Relaxed point defects in Pd25Ge9 (P-3)

Each is one defect in a periodic cell, named by the atoms that it adds and removes. Nearby atoms may have rearranged, and its site needn't be the most stable one. Unless it was free, the lattice is the bulk crystal's, which may come from another functional.

One interstitial H atom (Ge9HPd25), relaxed in r2SCAN with the lattice free:
35
Lattice="3.7085 6.4233 0 0 0 10.6797 0 -12.8466 -10.6797" pbc="T T T"
Ge 1.229 -10.688 -8.79
Pd 1.815 -8.547 -7.344
Pd 1.41 -6.002 -6.233
Ge 3.702 -2.175 -5.578
Pd 2.177 -8.198 -4.517
Pd 2.957 -4.267 -4.517
Pd 0.921 -5.876 -3.395
Pd 0.88 -2.733 -3.395
Pd 3.702 -2.175 -2.829
Ge 2.384 -4.365 -1.962
Ge 2.465 0.061 -1.962
Pd 3.702 2.107 -1.183
Pd 0.835 -10.385 -0.775
Pd 1.12 -6.977 -0.775
Pd 1.734 -2.01 -0.775
H 3.702 -2.175 -0.544
Pd 2.018 -4.5 0.705
Pd 2.531 0.446 0.705
Pd 2.849 3.951 0.705
Pd 3.702 -2.175 1.199
Ge 1.186 -6.484 1.89
Ge 1.274 -2.2 1.89
Pd 3.702 6.389 2.61
Pd 3.702 2.107 2.71
Pd 2.836 -3.779 3.336
Pd 2.746 -0.624 3.336
Pd 0.745 -2.247 4.447
Pd 1.534 1.723 4.447
Ge 3.702 6.389 5.27
Ge 3.702 2.107 5.52
Pd 2.263 -0.485 6.163
Pd 1.888 2.083 7.285
Pd 3.702 6.389 7.932
Ge 2.549 4.201 8.717
Pd 3.702 6.389 10.593
